Relaxed surfaces of V2SnBr6 (P-31c)

Miller indices refer to the conventional cell with roughly a = 6.9 Å, c = 12.6 Å. A slab's termination, or an adsorbate's site, needn't be the most stable one. Unless it was free, the lattice is the bulk crystal's, which may come from another functional.

A (10-10) slab (24 Br, 4 Sn and 8 V atoms), relaxed in r2SCAN+rVV10:
36
Lattice="6.8674 0 0 -0.0059 12.5934 0 0 0 24.476" pbc="T T F"
Br 5.908 7.876 7.413
Sn 3.429 9.445 7.389
Br 0.95 11.014 7.413
Br 5.775 1.537 7.483
Br 1.09 4.76 7.483
Br 2.095 1.522 9.098
Br 4.77 4.775 9.098
V 6.82 0.025 9.239
V -0.001 3.148 9.183
V 0.044 6.272 9.239
V -0.004 9.445 9.303
Br 2.217 7.958 9.359
Br 4.642 10.932 9.359
Br 5.784 7.832 11.04
Br 1.074 11.058 11.04
Br 5.921 1.553 11.134
Sn 3.432 3.148 11.116
Br 0.943 4.744 11.134
Br 2.484 7.85 13.342
Br 4.375 11.04 13.342
Br 2.354 1.536 13.434
Br 4.511 4.761 13.434
Sn -0.004 9.445 13.365
Br 5.654 1.662 15.115
Br 1.21 4.634 15.115
V 3.432 3.148 15.173
V 3.382 6.321 15.236
V 3.476 12.569 15.236
V 3.429 9.445 15.293
Br 5.526 7.818 15.377
Br 1.333 11.072 15.377
Br 2.337 7.834 16.992
Br 4.521 11.056 16.992
Br 2.479 1.578 17.061
Sn -0.001 3.148 17.085
Br 4.385 4.718 17.061

A (11-20) slab (48 Br, 8 Sn and 16 V atoms), relaxed in r2SCAN+rVV10 with the first 32 atoms held:
72
Lattice="11.895 0 0 0 12.5934 0 0 0 29.0631" pbc="T T F"
Br 7.699 4.748 11.644
Br 4.196 11.045 11.644
Br 4.06 4.746 11.884
Br 7.836 11.043 11.884
V 5.948 0.005 12.815
V 5.949 3.153 12.815
Sn 9.911 3.153 12.815
V 5.948 6.302 12.815
Sn 1.984 9.45 12.815
V 5.946 9.45 12.815
Br 4.06 1.56 13.746
Br 7.836 7.857 13.746
Br 7.699 1.558 13.985
Br 4.196 7.855 13.985
Br 0.14 1.561 14.147
Br 11.755 7.857 14.147
Br 6.087 4.747 14.916
Br 5.808 11.044 14.916
Br 1.751 4.75 15.078
Br 10.144 11.047 15.078
Br 10.007 4.748 15.317
Br 1.888 11.044 15.317
V 0 0.006 16.248
V 0.002 3.155 16.248
Sn 3.963 3.155 16.248
V 0 6.303 16.248
Sn 7.932 9.451 16.248
V 11.893 9.451 16.248
Br 10.007 1.562 17.179
Br 1.888 7.859 17.179
Br 1.751 1.559 17.419
Br 10.144 7.856 17.419
Br 0.16 1.771 7.42
Br 11.735 8.067 7.42
Br 10.02 4.902 8.44
Br 1.769 4.971 8.378
Br 1.875 11.198 8.44
Br 10.126 11.268 8.378
V 0.142 0.193 9.425
V 11.825 3.363 9.409
V 11.753 6.49 9.425
V 0.07 9.66 9.409
Sn 3.809 3.335 9.454
Sn 8.086 9.632 9.454
Br 10.039 1.672 10.368
Br 1.856 7.969 10.368
Br 5.989 1.573 10.723
Br 1.868 1.873 10.665
Br 5.906 7.869 10.723
Br 10.027 8.17 10.665
Br 11.893 4.941 11.573
Br 0.002 11.237 11.573
Br 5.945 1.368 17.491
Br 5.95 7.664 17.491
Br 0.042 4.735 18.341
Br 11.853 11.032 18.341
Br 7.814 4.435 18.398
Br 4.081 10.732 18.398
Br 4.091 4.637 18.695
Br 7.804 10.933 18.695
Sn 9.756 2.974 19.608
V 6.089 6.115 19.639
Sn 2.139 9.271 19.608
V 5.806 12.412 19.639
V 5.877 2.945 19.654
V 6.018 9.242 19.654
Br 4.071 1.406 20.623
Br 7.824 7.702 20.623
Br 7.716 1.338 20.686
Br 4.179 7.635 20.686
Br 6.106 4.538 21.644
Br 5.789 10.834 21.644

A (2-1-14) slab (72 Br, 12 Sn and 24 V atoms), relaxed in r2SCAN+rVV10:
108
Lattice="11.895 0 0 0 18.63 0 0 0 27.256" pbc="T T F"
Br 6.725 9.228 6.225
Br 5.171 18.543 6.225
Br 9.628 5.191 7.11
Br 2.267 14.506 7.11
Br 5.869 4.336 7.292
Br 6.026 13.651 7.292
Br 1.363 4.549 7.541
Br 10.532 13.864 7.541
V 5.747 1.822 7.645
V 6.148 11.137 7.645
V 11.645 6.502 8.118
Sn 7.677 6.798 8.072
V 0.25 15.817 8.118
Sn 4.218 16.113 8.072
Br 9.99 8.506 8.44
Br 1.905 17.821 8.44
Br 1.656 8.158 8.473
Br 10.239 17.473 8.473
Br 7.707 1.921 9.254
Br 4.188 11.236 9.254
Br 4.056 2.011 9.512
Br 7.839 11.326 9.512
V 5.952 3.806 9.886
V 5.943 13.121 9.886
Br 11.767 1.863 10.114
Br 0.128 11.178 10.114
Sn 1.898 4.066 10.183
Br 4.356 5.864 10.229
Sn 9.997 13.381 10.183
Br 7.539 15.179 10.229
V 11.834 8.552 10.34
V 0.061 17.867 10.34
Br 7.946 5.436 10.55
Br 11.553 5.937 10.63
Br 3.949 14.751 10.55
Br 0.342 15.252 10.63
Br 6.123 8.589 11.978
Br 5.772 17.904 11.978
Br 9.983 8.946 12.19
Br 1.912 18.262 12.19
Sn 7.951 1.282 12.297
V 6.003 5.965 12.251
Br 1.707 8.678 12.251
Sn 3.945 10.597 12.297
V 5.892 15.28 12.251
Br 10.188 17.993 12.251
Br 5.793 3.349 12.484
Br 6.102 12.664 12.484
V 11.874 1.37 12.691
V 0.021 10.685 12.691
Br 10.064 3.246 13.08
Br 1.831 12.561 13.08
Br 1.803 3.146 13.256
Br 10.092 12.461 13.256
Br 4.144 6.283 14.006
Br 7.751 15.598 14.006
Br 7.778 6.184 14.182
Br 4.117 15.499 14.182
V 5.969 8.059 14.57
V 5.926 17.375 14.57
Br 0.154 6.081 14.778
Br 11.741 15.396 14.778
Br 4.241 0.752 15.01
V 11.839 3.464 15.01
Sn 9.892 8.148 14.964
Br 7.654 10.067 15.01
V 0.056 12.779 15.01
Sn 2.003 17.463 14.964
Br 7.859 0.483 15.071
Br 4.036 9.798 15.071
Br 11.72 0.841 15.284
Br 0.175 10.156 15.284
Br 6.289 3.493 16.631
Br 5.606 12.808 16.631
Br 9.897 3.994 16.712
Br 1.998 13.309 16.712
V 6.009 0.878 16.922
V 5.886 10.193 16.922
Br 1.592 3.566 17.032
Br 10.303 12.881 17.032
Sn 4.05 5.364 17.079
Br 6.075 7.567 17.147
Sn 7.845 14.679 17.079
Br 5.82 16.882 17.147
V 11.891 5.624 17.375
V 0.004 14.939 17.375
Br 1.892 7.419 17.75
Br 10.003 16.734 17.75
Br 10.136 7.509 18.008
Br 1.759 16.824 18.008
Br 7.853 0.924 18.822
Br 4.292 1.272 18.788
Br 4.042 10.239 18.822
Br 7.603 10.587 18.788
V 6.197 2.928 19.143
V 5.698 12.243 19.143
Sn 10.166 2.632 19.189
Sn 1.729 11.947 19.189
V 0.201 7.608 19.617
V 11.694 16.923 19.617
Br 4.585 4.881 19.721
Br 7.31 14.196 19.721
Br 0.078 5.094 19.97
Br 11.817 14.409 19.97
Br 8.215 4.239 20.151
Br 3.68 13.554 20.151
Br 11.118 0.201 21.037
Br 0.777 9.516 21.037

A (11-24) slab (72 Br, 12 Sn and 24 V atoms), relaxed in r2SCAN+rVV10:
108
Lattice="11.895 0 0 0 18.6387 0 0 0 30.0941" pbc="T T F"
Br 1.93 2.37 7.342
Br 9.965 11.689 7.342
Br 7.771 8.41 8.531
Br 4.124 17.73 8.531
Br 11.808 8.887 8.874
Br 0.087 18.206 8.874
Sn 4.029 1.891 9.039
Sn 7.866 11.211 9.039
V 0.205 2.092 9.257
V 11.69 11.412 9.257
Br 11.858 4.675 9.427
Br 0.037 13.995 9.427
V 6.204 6.672 9.493
V 5.691 15.992 9.493
Br 7.738 4.692 9.585
Br 4.157 14.011 9.585
Br 4.191 5.121 9.719
Br 7.704 14.44 9.719
Br 10.092 1.748 10.89
Br 1.803 11.068 10.89
Br 2.06 1.858 11.047
Br 9.835 11.177 11.047
V 0.094 0.01 11.395
Br 6.043 1.952 11.41
V 11.801 9.33 11.395
Br 5.852 11.271 11.41
Sn 10.094 4.615 11.534
Sn 1.801 13.934 11.534
V 5.986 4.575 11.609
V 5.909 13.895 11.609
Br 6.222 7.233 11.916
Br 1.768 7.534 11.874
Br 5.673 16.553 11.916
Br 10.127 16.853 11.874
Br 10.016 7.544 11.954
Br 1.879 16.864 11.954
Br 4.064 4.22 13.376
Br 7.831 13.539 13.376
Br 7.663 4.333 13.596
Br 0.301 4.64 13.576
Br 4.232 13.652 13.596
Br 11.594 13.959 13.576
V 11.886 7.264 13.789
V 0.009 16.583 13.789
Sn 3.917 7.17 13.933
Sn 7.978 16.49 13.933
Br 0.024 0.582 13.986
V 5.927 2.462 13.959
Br 11.871 9.901 13.986
V 5.968 11.781 13.959
Br 4.222 0.473 14.295
Br 7.673 9.792 14.295
Br 7.847 0.744 14.516
Br 4.048 10.064 14.516
Br 9.996 6.849 15.576
Br 1.899 16.168 15.576
Br 1.726 7.12 15.798
Br 10.169 16.439 15.798
V 0.021 5.131 16.134
Br 5.923 7.011 16.107
V 11.874 14.451 16.134
Br 5.972 16.33 16.107
Sn 2.031 0.423 16.159
Sn 9.865 9.742 16.159
V 5.957 0.329 16.304
V 5.938 9.649 16.304
Br 5.647 2.953 16.517
Br 10.18 3.26 16.497
Br 6.248 12.272 16.517
Br 1.715 12.579 16.497
Br 1.884 3.373 16.717
Br 10.011 12.693 16.717
Br 7.827 0.049 18.139
Br 4.068 9.368 18.139
Br 4.179 0.059 18.218
Br 11.621 0.36 18.177
Br 7.716 9.379 18.218
Br 0.274 9.679 18.177
V 11.857 3.018 18.484
V 0.038 12.337 18.484
Sn 7.749 2.978 18.558
Sn 4.146 12.298 18.558
Br 11.801 5.641 18.682
V 5.854 7.583 18.697
Br 0.094 14.961 18.682
V 6.041 16.902 18.697
Br 3.887 5.736 19.046
Br 8.008 15.055 19.046
Br 7.751 5.845 19.202
Br 4.144 15.164 19.202
Br 1.757 2.472 20.374
Br 10.138 11.791 20.374
Br 10.105 2.902 20.508
Br 1.79 12.221 20.508
V 11.637 0.921 20.6
V 0.258 10.24 20.6
Br 5.983 2.918 20.666
Br 5.912 12.237 20.666
V 5.742 5.501 20.836
V 6.153 14.82 20.836
Sn 1.918 5.702 21.055
Sn 9.977 15.021 21.055
Br 5.861 8.026 21.218
Br 6.034 17.345 21.218
Br 1.825 8.502 21.561
Br 10.07 17.822 21.561
Br 4.018 5.224 22.752
Br 7.877 14.543 22.752

A (3-1-24) slab (72 Br, 12 Sn and 24 V atoms), relaxed in r2SCAN+rVV10:
108
Lattice="17.323 0 0 -8.1632 16.2326 0 0 0 25.3037" pbc="T T F"
Br -1.987 5.579 7.06
Br 10.981 4.167 7.347
Br -1.486 12.757 7.252
Br 9.058 7.53 7.494
Br 4.596 0.592 7.798
Sn 8.021 5.111 7.767
Br 5.591 6.618 7.933
Br -6.926 15.191 7.869
Br 8.224 11.083 7.983
Br 2.84 3.818 8.243
V 13.256 5.011 8.172
V 6.9 8.887 8.196
V 2.142 1.307 8.269
Br -0.333 2.132 8.363
Br 4.648 10.052 8.424
V 0.627 13.304 8.451
Br 3.093 13.872 8.699
Br 6.799 15.219 9.007
Sn 12.341 0.172 9.136
Sn 0.509 4.878 9.122
Br 2.148 7.37 9.25
Br 0.684 11.019 9.509
Br -2.823 9.88 9.665
Br 13.488 3.067 9.771
V -1.72 12.207 9.797
Br 9.789 1.712 9.852
Br 12.103 6.456 9.905
Br -4.195 13.124 9.921
V 9.131 16.216 9.855
V 11.059 4.021 9.983
V 4.597 8.001 9.985
Br -0.508 14.612 10.242
Br 8.669 5.161 10.435
Sn -3.313 15.881 10.392
Br 7.076 8.55 10.733
Br 2.245 0.953 10.815
Br 10.939 10.105 10.837
Sn 8.252 11.311 10.779
Br 6.33 2.275 11.085
Br 9.296 14.073 11.35
Br 5.585 12.671 11.391
Br 4.639 5.854 11.463
V -4.04 11.069 11.579
V 6.851 14.978 11.64
Br 16.025 1.142 11.808
Br 1.276 4.444 11.825
V 2.284 6.911 11.843
V 8.712 2.94 11.898
Br 4.42 16.099 11.893
Br -0.222 7.759 12.011
Br 3.484 9.268 12.004
Sn 0.813 10.507 12.363
Br -1.755 11.999 12.445
Br 11.141 3.65 12.58
Br 2.105 13.184 12.725
Br -2.323 4.835 12.86
Sn 12.433 6.328 12.942
Br 9.761 7.567 13.3
Br -3.856 9.076 13.294
Br 8.825 0.736 13.411
V 4.534 13.894 13.406
V 10.962 9.923 13.462
Br -5.353 12.391 13.48
Br -2.779 15.693 13.496
V 6.395 1.857 13.664
V -0.038 5.765 13.726
Br 8.607 10.981 13.842
Br 7.661 4.163 13.913
Br 3.95 2.761 13.955
Br 6.915 14.56 14.22
Sn 4.994 5.523 14.526
Br 2.307 6.73 14.468
Br -6.322 15.882 14.49
Br 6.169 8.284 14.572
Sn 16.559 0.954 14.912
Br 4.577 11.674 14.87
Br 13.754 2.222 15.063
V 8.649 8.834 15.32
V 2.187 12.814 15.322
V 4.115 0.618 15.449
Br 0.117 3.711 15.384
Br 1.142 10.378 15.399
V 14.965 4.628 15.508
Br -0.242 13.768 15.533
Br 3.456 15.123 15.453
Br -1.255 6.955 15.64
Br 12.562 5.815 15.795
Br 11.098 9.464 16.055
Sn 9.068 0.43 16.169
Sn -4.586 11.956 16.184
Br 6.447 1.615 16.297
Br 10.153 2.963 16.606
V 12.619 3.53 16.854
Br 8.597 6.782 16.881
Br -3.745 14.702 16.941
V -6.219 15.527 17.035
V 6.346 7.947 17.109
V -0.011 11.824 17.133
Br 10.406 13.016 17.063
Br 5.021 5.751 17.322
Br 2.848 1.643 17.436
Br 7.654 10.216 17.372
Br 16.813 0.01 17.506
Sn 5.224 11.723 17.537
Br 4.188 9.304 17.81
Br 2.264 12.668 17.958
Br 14.732 4.079 18.053
Br -2.09 11.258 18.247

A (10-12) slab (48 Br, 8 Sn and 16 V atoms), relaxed in r2SCAN+rVV10 with the first 46 atoms held:
72
Lattice="6.8674 0 0 -0.0059 17.323 0 0 0 34.2461" pbc="T T F"
Br 1.336 6.447 11.604
Br 4.767 15.301 11.807
Br 5.939 11.592 12.521
Br 2.268 3.023 12.622
V 3.438 5.384 12.798
V 0.001 14.048 12.801
Br 1.171 16.41 12.977
Br 4.368 7.84 13.078
Br 5.54 4.131 13.791
Br 2.103 12.985 13.995
Sn 0.004 6.748 14.242
Br 4.371 0.67 14.656
Br 1.174 9.427 14.754
V 3.44 3.097 14.961
V 0.003 11.758 14.961
Br 5.699 14.089 15.168
Br 2.508 5.524 15.266
Sn 0.001 16.768 15.681
Br 4.77 10.531 15.927
Br 1.339 2.062 16.131
Br 2.505 15.676 16.845
Br 5.702 7.107 16.946
V 3.441 0.809 17.124
V 0.004 9.468 17.122
Br 4.611 3.17 17.3
Br 0.935 11.924 17.402
Br 2.106 8.215 18.115
Br 5.537 17.069 18.319
Sn 3.438 10.832 18.566
Br 0.938 4.754 18.98
Br 4.608 13.511 19.078
V 0.006 7.181 19.285
V 3.437 15.842 19.285
Br 2.271 0.85 19.492
Br 5.942 9.608 19.59
Sn 3.441 3.529 20.004
Br 1.336 14.615 20.251
Br 4.773 6.146 20.455
Br 5.944 2.437 21.168
Br 2.268 11.191 21.269
V 0.007 4.893 21.448
V 3.438 13.552 21.445
Br 1.177 7.254 21.624
Br 4.368 16.008 21.725
Br 5.54 12.299 22.439
Br 2.109 3.83 22.642
Br 4.689 2.199 7.264
Br 1.097 3.433 8.17
Br 5.764 16.126 8.279
V 6.743 1.161 8.462
Br 2.09 17.277 9.267
Sn 3.289 2.552 9.58
Br 4.537 5.508 10.366
Br 0.946 13.864 10.356
Br 2.445 10.025 10.488
V -0.001 16.344 10.58
V 3.35 7.707 10.808
Br 5.996 1.434 10.896
Sn 3.37 12.686 11.432
Sn 0.069 14.914 22.814
V 0.095 2.571 23.438
Br 4.316 8.843 23.351
V 3.44 11.257 23.666
Br 0.999 0.253 23.759
Br 5.776 4.771 23.88
Br 2.494 13.737 23.89
Sn 0.156 7.726 24.667
Br 1.35 10.325 24.981
V 3.569 9.117 25.785
Br 4.543 11.474 25.968
Br 2.348 6.845 26.077
Br 5.623 8.079 26.984

A (10-12) slab (72 Br, 12 Sn and 24 V atoms), relaxed in r2SCAN+rVV10 with the first 46 atoms held:
108
Lattice="6.8674 0 0 -0.0059 17.323 0 0 0 42.8935" pbc="T T F"
Br 4.77 10.531 15.927
Br 1.339 2.062 16.131
Br 2.505 15.676 16.845
Br 5.702 7.107 16.946
V 3.441 0.809 17.124
V 0.004 9.468 17.122
Br 4.611 3.17 17.3
Br 0.935 11.924 17.402
Br 2.106 8.215 18.115
Br 5.537 17.069 18.319
Sn 3.438 10.832 18.566
Br 0.938 4.754 18.98
Br 4.608 13.511 19.078
V 0.006 7.181 19.285
V 3.437 15.842 19.285
Br 2.271 0.85 19.492
Br 5.942 9.608 19.59
Sn 3.441 3.529 20.004
Br 1.336 14.615 20.251
Br 4.773 6.146 20.455
Br 5.944 2.437 21.168
Br 2.268 11.191 21.269
V 0.007 4.893 21.448
V 3.438 13.552 21.445
Br 1.177 7.254 21.624
Br 4.368 16.008 21.725
Br 5.54 12.299 22.439
Br 2.109 3.83 22.642
Sn 0.004 14.916 22.889
Br 4.371 8.838 23.304
Br 1.18 0.272 23.402
V 0.009 2.603 23.609
V 3.44 11.264 23.609
Br 5.705 4.934 23.816
Br 2.508 13.691 23.913
Sn 0.007 7.613 24.328
Br 4.776 1.376 24.575
Br 1.339 10.23 24.778
Br 2.511 6.521 25.492
Br 5.702 15.275 25.593
V 0.01 0.313 25.769
V 3.441 8.977 25.772
Br 4.611 11.338 25.948
Br 0.94 2.769 26.049
Br 2.106 16.383 26.763
Br 5.543 7.914 26.966
Br 4.528 2.161 7.282
Br 0.94 3.386 8.182
Br 5.583 16.084 8.322
V 6.58 1.117 8.481
Br 1.937 17.246 9.258
Sn 3.131 2.518 9.59
Br 4.4 5.552 10.347
Br 0.82 13.816 10.336
Br 2.231 10.012 10.637
V 6.732 16.294 10.602
Br 5.86 1.389 10.922
V 3.215 7.722 10.924
Sn 3.352 12.659 11.243
Br 1.175 6.413 11.573
Br 4.677 15.246 11.913
Br 5.806 11.568 12.56
Br 2.214 3.074 12.686
V 3.352 5.405 12.768
V 6.809 14.01 12.794
Br 1.125 16.36 12.941
Br 4.306 7.887 13.165
Br 5.477 4.158 13.714
Br 2.16 12.893 13.786
Sn 6.855 6.661 14.297
Br 4.363 0.687 14.653
Br 1.157 9.399 14.753
V 0.011 11.724 14.938
V 3.412 3.111 14.958
Br 5.769 14.064 15.209
Br 2.488 5.55 15.289
Sn 0.007 16.802 15.639
Sn 3.438 1.644 27.255
Br 0.957 12.895 27.604
Br 4.543 4.381 27.685
V 0.033 15.334 27.935
V 3.435 6.721 27.955
Br 2.289 9.046 28.14
Br 5.955 0.435 28.24
Sn 3.458 11.784 28.596
Br 1.285 5.552 29.107
Br 4.836 14.287 29.18
Br 6.007 10.558 29.729
Br 2.321 2.085 29.953
V 3.504 4.435 30.099
V 0.094 13.04 30.126
Br 1.232 15.371 30.208
Br 4.506 6.877 30.333
Br 5.636 3.2 30.98
Br 2.27 12.032 31.32
Sn 0.094 5.786 31.65
V 0.23 10.723 31.97
Br 4.453 17.056 31.972
V 3.581 2.152 32.292
Br 1.214 8.433 32.257
Br 5.912 12.893 32.547
Br 2.625 4.629 32.557
Sn 0.314 15.928 33.304
Br 1.508 1.199 33.636
V 3.738 0.006 34.412
Br 4.729 2.361 34.572
Br 2.505 15.059 34.711
Br 5.784 16.284 35.611

A (2-1-12) slab (48 Br, 8 Sn and 16 V atoms), relaxed in r2SCAN+rVV10 with the first 22 atoms held:
72
Lattice="11.895 0 0 0 14.3414 0 0 0 26.4772" pbc="T T F"
Br 11.755 1.327 10.966
Br 6.087 8.498 10.966
V 5.948 6.127 12.067
V 0 13.298 12.067
Br 5.808 3.757 13.167
Br 0.14 10.927 13.167
Br 10.144 3.682 13.31
Br 7.699 10.852 13.31
Br 1.888 3.565 13.52
Br 4.06 10.735 13.52
Sn 7.932 1.72 13.574
V 11.893 1.72 13.574
Br 4.06 7.047 13.629
V 5.949 8.891 13.574
Sn 9.911 8.891 13.574
Br 1.888 14.218 13.629
Br 7.699 6.93 13.838
Br 10.144 14.101 13.838
Br 0.14 6.855 13.982
Br 5.808 14.026 13.982
V 0 4.484 15.082
V 5.948 11.655 15.082
Br 10.007 6.978 7.341
Br 7.835 14.149 7.342
Br 1.68 6.675 7.448
Br 4.267 13.845 7.448
Br 9.592 3.394 7.569
Br 8.251 10.565 7.569
Br 1.357 2.957 7.697
V 11.672 5.002 7.735
Sn 7.651 5.205 7.747
Br 4.591 10.127 7.697
V 6.171 12.173 7.735
Sn 10.192 12.377 7.748
Br 5.808 2.929 7.966
Br 0.139 10.1 7.966
V 5.971 0.531 9.076
V 11.871 7.701 9.076
Br 4.26 5.35 10.249
Br 1.688 12.521 10.249
Br 11.617 5.366 10.274
Br 6.225 12.537 10.274
Sn 1.937 3.363 10.409
Sn 4.01 10.534 10.409
Br 7.877 5.183 10.496
Br 9.965 12.353 10.496
Br 7.839 1.53 10.627
V 5.921 3.332 10.572
Br 10.004 8.701 10.627
V 0.026 10.503 10.572
Br 4.178 1.382 10.786
Br 1.769 8.553 10.786
Br 4.102 2.059 16.055
Br 1.846 9.23 16.055
Br 11.742 2.093 16.163
Br 6.1 9.263 16.163
Br 7.877 1.911 16.526
Sn 4.069 7.119 16.499
Br 9.965 9.082 16.526
Sn 1.878 14.29 16.499
V 5.893 0.105 16.593
V 0.054 7.276 16.593
Br 1.839 5.306 16.801
Br 10.192 5.404 16.773
Br 4.108 12.476 16.801
Br 7.651 12.574 16.773
Br 6.133 5.269 17.006
Br 11.709 12.44 17.005
V 5.837 2.838 17.66
V 0.111 10.009 17.66
Br 5.64 0.802 19.105
Br 0.307 7.973 19.105

A (11-22) slab (48 Br, 8 Sn and 16 V atoms), relaxed in r2SCAN+rVV10 with the first 24 atoms held:
72
Lattice="11.895 0 0 0 14.347 0 0 0 26.4753" pbc="T T F"
Br 0.14 3.649 11.004
Br 5.808 10.823 11.004
V 0.002 6.054 12.086
Sn 3.963 6.054 12.086
Sn 1.984 13.228 12.086
V 5.946 13.228 12.086
Br 5.808 1.286 13.167
Br 0.14 8.459 13.167
Br 10.144 1.366 13.308
Br 7.699 8.54 13.308
Br 1.888 1.479 13.52
Br 4.06 8.652 13.52
V 0 3.29 13.593
V 5.948 10.463 13.593
Br 10.007 5.101 13.665
Br 7.836 12.275 13.665
Br 1.751 5.214 13.877
Br 4.196 12.387 13.877
Br 6.087 5.294 14.018
Br 11.755 12.467 14.018
Sn 7.932 0.526 15.1
V 11.893 0.526 15.1
V 5.949 7.699 15.1
Sn 9.911 7.699 15.1
Br 7.877 5.39 7.522
Br 9.965 12.564 7.522
Br 4.346 5.573 7.617
Br 1.601 12.747 7.618
Br 1.393 2.146 7.796
Br 4.555 9.319 7.796
V 11.643 0.125 7.939
V 6.2 7.298 7.938
Br 9.735 1.89 7.973
Br 5.955 2.155 8.032
Br 8.108 9.063 7.972
Br 11.887 9.329 8.032
Sn 11.342 3.977 8.304
Sn 6.502 11.15 8.304
V 6.089 4.437 9.11
V 11.753 11.611 9.109
Br 1.759 6.921 10.307
Br 4.189 14.095 10.307
Br 6.277 6.779 10.414
Br 10.142 6.915 10.42
Br 11.565 13.953 10.414
Br 7.7 14.088 10.42
V 6.014 1.661 10.554
V 11.829 8.835 10.554
Br 4.128 3.5 10.663
Br 1.819 10.674 10.663
Br 7.754 3.517 10.806
Br 10.088 10.691 10.806
Br 3.922 3.142 15.905
Br 2.025 10.315 15.906
Br 0.005 2.886 16.18
Br 5.943 10.059 16.179
V 5.771 4.921 16.6
Br 3.919 6.866 16.623
V 0.176 12.095 16.601
Br 2.029 14.04 16.623
Br 7.664 3.097 16.662
Br 10.178 10.271 16.662
Br 7.57 6.791 16.955
Br 0.001 6.907 17.044
Br 10.272 13.965 16.955
Br 5.946 14.082 17.044
V 5.475 2.127 17.675
V 0.472 9.301 17.676
Sn 2.586 2.035 18.085
Sn 3.359 9.207 18.087
Br 5.249 4.272 19.064
Br 0.698 11.447 19.064

A (21-32) slab (72 Br, 12 Sn and 24 V atoms), relaxed in r2SCAN+rVV10:
108
Lattice="14.3414 0 0 -6.5713 16.9397 0 0 0 31.1252" pbc="T T F"
Br -1.078 13.455 8.03
Br 0.606 16.586 7.951
Sn 1.523 13.788 8.661
Br -0.421 7.857 9.435
V -1.265 15.639 9.479
Br 1.677 10.912 9.785
Br 3.681 16.308 9.786
Br 12.45 2.531 9.948
Br 8.713 2.661 9.975
Br 10.623 6.193 10.141
V 7.893 0.202 10.422
Br -2.218 10.849 10.405
Sn 1.757 6.185 10.613
V -2.604 8.392 10.599
Br -3.437 14.921 10.605
Br 5.378 0.983 10.736
Br 0.526 14.664 11.041
V 10.595 1.406 11.347
V -0.088 9.699 11.325
Br 5.142 9.986 11.395
Br 1.347 1.804 11.584
Br 3.727 4.607 12.029
Sn 8.848 4.896 11.959
Br 7.464 13.059 11.957
Br 3.708 13.183 11.96
V 2.827 10.746 12.164
V 13.301 2.555 12.336
Br -0.091 5.073 12.291
Br 1.899 8.226 12.421
Br 12.498 0.083 12.602
Sn -3.23 16.758 12.691
Br 8.606 0.53 12.886
Br -1.711 8.297 12.927
Br 10.874 3.398 13.149
Br 0.466 11.55 13.06
V 5.591 11.807 13.194
V 1.777 3.559 13.494
Br -3.67 12.246 13.683
Br 6.892 3.629 13.925
Sn 3.896 15.388 13.989
Br -1.307 14.98 14.099
Br 9.279 6.792 14.188
Br 5.569 6.983 14.155
Br 7.547 10.427 14.36
V 8.264 12.98 14.38
Br -5.229 15.473 14.393
V 4.536 4.595 14.548
Br 3.639 10.691 14.658
Br 3.574 2.202 14.776
Br -0.171 2.442 14.841
Sn -1.628 10.543 15.011
Br 2.164 5.518 15.217
Br 5.858 13.599 15.195
V -3.318 14.054 15.543
V 7.357 5.621 15.573
Br -1.821 6.07 15.925
Br 1.876 14.158 15.894
Sn 5.668 9.136 16.103
Br 10.786 0.294 16.27
Br 7.039 0.536 16.335
Br 0.398 8.981 16.455
V -0.495 15.081 16.565
Br 9.264 4.2 16.726
V 10.114 6.694 16.736
Br -3.51 9.247 16.749
Br 9.103 12.879 16.928
Br 5.345 4.695 17.014
Br -1.528 12.694 16.96
Sn 0.148 4.28 17.121
Br -2.851 16.045 17.191
Br 7.707 7.431 17.431
V 2.267 16.117 17.615
V -1.556 7.87 17.92
Br 7.508 16.278 17.962
Br 3.575 8.124 18.059
Br 2.009 2.205 18.227
Br 5.754 11.375 18.192
Sn 7.264 2.91 18.426
Br 12.456 2.657 18.506
Br 2.143 11.447 18.697
V 11.652 0.183 18.774
Br 4.135 14.603 18.817
V 1.211 8.927 18.951
Br 0.318 15.067 19.083
Br 0.323 6.494 19.154
Br 10.911 6.621 19.16
Sn -4.813 14.777 19.154
Br 9.265 0.933 19.525
Br -1.105 9.694 19.715
V 0.015 1.331 19.764
V 4.131 9.974 19.795
Br 3.515 5.012 20.077
Br 5.231 1.746 20.384
Br 7.475 4.747 20.511
V 6.65 11.283 20.52
Sn 2.291 13.495 20.499
V 2.716 2.535 20.693
Br 6.261 8.825 20.72
Br 7.775 13.477 20.985
Br 1.893 0.075 21.139
Br 12.501 0.209 21.162
Br 0.359 3.371 21.32
Br 2.361 8.76 21.334
V 5.302 4.029 21.639
Br 4.466 11.821 21.68
Sn 2.52 5.891 22.454
Br 5.119 6.217 23.083
Br 3.429 3.085 23.167
